Relaxed structures: Fd-3m HfW2(110) on Pnma IrGe(011)

1 cell of HfW2(110) on 1 of IrGe(011), with [1-10] along [100]; the film is strained by +4.0% and −4.8% in the plane and +1.1% along its normal. The learned potential PET-MAD placed the film on the substrate, for up to three pairs of terminations. DFT then relaxed up to 6 Å on each side of the interface, with the rest of the substrate held and the rest of the film rigid, and the same atoms of each slab alone.

The interface (16 Ge, 10 Hf, 16 Ir and 20 W atoms), relaxed in r2SCAN+rVV10:
62
Lattice="5.5598 0 0 0 7.1922 0 0 0 38.4" pbc="T T F"
Ge 1.787 0.147 6.793
Ge 0.987 3.742 6.797
Ir 2.807 2.227 7.528
Ir 5.53 5.827 7.527
Ir 0.039 1.685 7.692
Ir 2.739 5.284 7.688
Ge 3.849 0.164 8.575
Ge 4.484 3.762 8.572
Ge 1.672 1.913 9.655
Ge 1.108 5.513 9.652
Ir 5.558 0.345 10.549
Ir 2.778 3.94 10.549
Ir 5.553 3.509 10.805
Ir 2.785 7.103 10.809
Ge 3.842 1.949 11.692
Ge 4.497 5.545 11.692
Ge 1.071 0.117 12.737
Ge 1.744 3.712 12.746
Ir 5.556 2.173 13.63
Ir 2.792 5.782 13.649
Ir 2.805 1.703 13.931
Ir 0.014 5.292 13.941
Ge 4.499 0.138 14.798
Ge 3.886 3.765 14.837
Ge 1.134 1.926 15.742
Ge 1.708 5.442 15.815
Ir 2.765 0.25 16.736
Ir 0.099 4.002 17
Ir 0.112 6.972 17.002
Ir 2.895 3.749 17.174
Ge 4.338 1.787 17.64
Ge 4.012 5.652 18.276
W 1.294 2.132 18.364
Hf 1.294 4.97 19.551
W 2.716 0.425 19.66
W 5.466 0.439 19.738
Hf 4.096 3.184 19.847
W 1.319 2.28 21.026
W 4.075 5.866 20.976
Hf 4.088 1.357 22.395
W 2.693 4.079 22.361
W 5.483 4.078 22.373
Hf 1.301 6.757 22.368
W 1.304 2.272 23.736
W 4.082 5.859 23.738
W 2.692 0.47 25.082
W 5.471 0.471 25.082
Hf 4.082 3.162 25.084
Hf 1.304 4.97 25.083
W 1.302 2.269 26.428
W 4.082 5.87 26.421
Hf 4.083 1.341 27.802
W 2.705 4.089 27.775
W 5.457 4.087 27.776
Hf 1.3 6.763 27.808
W 1.305 2.265 29.084
W 4.082 5.873 29.229
Hf 1.299 4.933 30.337
Hf 4.085 3.111 30.374
W 2.731 0.47 30.492
W 5.43 0.468 30.5
W 1.292 2.298 31.57

The strained slab of Fd-3m HfW2(110) alone (10 Hf and 20 W atoms), relaxed in r2SCAN+rVV10:
30
Lattice="5.5598 0 0 0 7.1922 0 0 0 26.88" pbc="T T F"
W 1.394 2.402 6.92
W 2.808 0.547 8.051
W 5.54 0.547 8.053
Hf 1.394 5.035 8.139
Hf 4.174 3.222 8.153
W 4.173 5.985 9.313
W 1.395 2.343 9.421
Hf 4.174 1.452 10.743
W 2.794 4.166 10.742
W 5.554 4.166 10.743
Hf 1.394 6.85 10.732
W 1.394 2.363 12.102
W 4.174 5.964 12.086
W 0.003 0.565 13.439
W 2.784 0.565 13.44
Hf 4.173 3.257 13.442
Hf 1.395 5.064 13.44
W 1.394 2.364 14.785
W 4.174 5.964 14.779
W 2.797 4.183 16.132
W 5.549 4.182 16.134
Hf 4.175 1.436 16.16
Hf 1.391 6.857 16.166
W 1.396 2.36 17.441
W 4.174 5.968 17.586
Hf 4.176 3.205 18.732
Hf 1.39 5.027 18.694
W 2.822 0.564 18.85
W 5.522 0.563 18.857
W 1.383 2.392 19.927

The interface (16 Ge, 10 Hf, 16 Ir and 20 W atoms), relaxed in r2SCAN+rVV10:
62
Lattice="5.5598 0 0 0 7.1922 0 0 0 38.4" pbc="T T F"
Ge 1.787 0.147 6.977
Ge 0.987 3.742 6.981
Ir 2.807 2.227 7.711
Ir 5.53 5.827 7.71
Ir 0.039 1.685 7.876
Ir 2.739 5.284 7.871
Ge 3.849 0.164 8.758
Ge 4.484 3.762 8.755
Ge 1.672 1.913 9.838
Ge 1.108 5.513 9.836
Ir 5.558 0.345 10.732
Ir 2.778 3.94 10.732
Ir 5.553 3.509 10.988
Ir 2.785 7.103 10.992
Ge 3.842 1.949 11.875
Ge 4.497 5.545 11.875
Ge 1.072 0.082 12.92
Ge 1.732 3.688 12.919
Ir 5.559 2.138 13.801
Ir 2.798 5.751 13.827
Ir 2.775 1.711 14.094
Ir 0.025 5.243 14.148
Ge 4.466 0.132 14.834
Ge 3.898 3.698 14.995
Ge 1.062 1.774 15.989
Ge 1.748 5.219 15.992
Ir 2.812 0.176 16.771
Ir 0.04 6.751 16.961
Ir 2.817 3.151 17.224
Ir 0.048 3.809 17.182
Ge 3.466 5.456 18.04
Ge 4.97 1.572 18.072
Hf 2.658 0.844 19.447
W 1.383 3.515 19.466
W 4.166 3.51 19.553
Hf 0.101 6.185 19.564
W 5.553 1.705 20.776
W 2.792 5.332 20.764
Hf 2.77 2.619 22.134
Hf 0.015 4.399 22.149
W 1.395 7.108 22.15
W 4.172 7.109 22.153
W 0 1.711 23.509
W 2.789 5.31 23.504
Hf 2.783 0.818 24.862
W 1.394 3.51 24.859
W 4.173 3.509 24.859
Hf 0.005 6.203 24.86
W 0.004 1.713 26.212
W 2.784 5.306 26.211
W 1.393 7.106 27.535
W 4.173 7.106 27.534
Hf 2.783 2.605 27.6
Hf 0.004 4.415 27.6
W 0.004 1.704 28.927
W 2.785 5.317 28.926
Hf 2.785 0.847 30.185
Hf 0.003 6.173 30.181
W 1.396 3.509 30.357
W 4.174 3.505 30.353
W 5.558 1.542 31.42
W 2.792 5.481 31.415

The strained slab of Fd-3m HfW2(110) alone (10 Hf and 20 W atoms), relaxed in r2SCAN+rVV10:
30
Lattice="5.5598 0 0 0 7.1922 0 0 0 25.6" pbc="T T F"
W 1.401 3.511 6.839
W 4.181 3.511 6.839
Hf 2.791 0.869 6.949
Hf 0.011 6.153 6.949
W 0.011 1.735 8.083
W 2.791 5.288 8.082
Hf 2.791 2.645 9.461
Hf 0.011 4.377 9.461
W 1.401 7.107 9.458
W 4.181 7.107 9.458
W 0.011 1.709 10.824
W 2.791 5.313 10.824
Hf 2.79 0.819 12.17
W 1.401 3.511 12.168
W 4.18 3.51 12.168
Hf 0.013 6.204 12.169
W 0.011 1.714 13.52
W 2.791 5.307 13.519
W 1.4 7.107 14.843
W 4.181 7.107 14.843
Hf 2.79 2.606 14.909
Hf 0.011 4.416 14.908
W 0.012 1.705 16.236
W 2.792 5.318 16.235
Hf 2.792 0.849 17.493
Hf 0.01 6.174 17.49
W 1.403 3.51 17.665
W 4.181 3.507 17.662
W 0.006 1.544 18.729
W 2.799 5.482 18.723

The interface (16 Ge, 10 Hf, 16 Ir and 20 W atoms), relaxed in r2SCAN+rVV10:
62
Lattice="5.5598 0 0 0 7.1922 0 0 0 38.4" pbc="T T F"
Ge 1.787 0.147 7.11
Ge 0.987 3.742 7.114
Ir 2.807 2.227 7.845
Ir 5.53 5.827 7.844
Ir 0.039 1.685 8.009
Ir 2.739 5.284 8.005
Ge 3.849 0.164 8.892
Ge 4.484 3.762 8.889
Ge 1.672 1.913 9.972
Ge 1.108 5.513 9.969
Ir 5.558 0.345 10.866
Ir 2.778 3.94 10.866
Ir 5.553 3.509 11.122
Ir 2.785 7.103 11.126
Ge 3.842 1.949 12.009
Ge 4.497 5.545 12.009
Ge 1.04 0.09 13.061
Ge 1.73 3.658 13.063
Ir 2.788 5.737 13.985
Ir 5.554 2.152 14.085
Ir 2.792 1.621 14.186
Ir 0.007 5.238 14.195
Ge 4.56 0.08 15.041
Ge 3.724 3.705 15.1
Ge 1.214 1.751 16.183
Ge 1.68 5.402 16.161
Ir 0 3.831 16.734
Ir 2.905 0.153 16.82
Ir 2.729 3.279 17.582
Ge 3.893 5.396 18.165
Ge 4.921 2.156 18.312
Ir 0.558 7.064 18.536
W 0.711 4.265 19.218
W 3.196 0.643 19.273
Hf 3.389 3.419 20.562
Hf 0.594 1.607 20.679
W 1.972 6.058 20.663
W 4.732 6.067 20.656
W 3.367 0.717 21.952
W 0.598 4.274 21.953
W 1.984 2.5 23.326
W 4.753 2.495 23.315
Hf 3.372 5.188 23.307
Hf 0.584 6.99 23.312
W 3.365 0.695 24.67
W 0.584 4.288 24.669
Hf 0.586 1.588 26.019
Hf 3.364 3.396 26.02
W 1.974 6.088 26.018
W 4.753 6.087 26.018
W 3.364 0.701 27.356
W 0.584 4.281 27.356
W 1.972 2.491 28.735
W 4.751 2.491 28.735
Hf 3.364 5.227 28.712
Hf 0.582 6.945 28.712
W 3.364 0.684 30.132
W 0.586 4.293 30.129
Hf 0.581 1.537 31.216
Hf 3.363 3.44 31.215
W 1.972 6.09 31.311
W 4.76 6.089 31.314

The strained slab of Fd-3m HfW2(110) alone (10 Hf and 20 W atoms), relaxed in r2SCAN+rVV10:
30
Lattice="5.5598 0 0 0 7.1922 0 0 0 25.6" pbc="T T F"
W 3.494 0.888 6.873
W 0.709 4.262 6.873
W 2.102 6.171 7.977
W 4.882 6.17 7.979
Hf 0.712 1.658 8.108
Hf 3.492 3.491 8.107
W 3.492 0.783 9.368
W 0.712 4.366 9.368
Hf 3.491 5.269 10.73
Hf 0.712 7.073 10.73
W 2.102 2.575 10.755
W 4.882 2.575 10.755
W 3.492 0.778 12.082
W 0.712 4.371 12.081
Hf 0.713 1.672 13.431
Hf 3.491 3.479 13.433
W 2.102 6.171 13.431
W 4.881 6.17 13.43
W 3.492 0.785 14.769
W 0.712 4.365 14.768
W 2.1 2.575 16.148
W 4.879 2.574 16.148
Hf 3.492 5.311 16.125
Hf 0.71 7.029 16.125
W 3.491 0.768 17.545
W 0.714 4.376 17.541
Hf 0.708 1.621 18.629
Hf 3.49 3.524 18.628
W 2.099 6.174 18.724
W 4.888 6.173 18.727
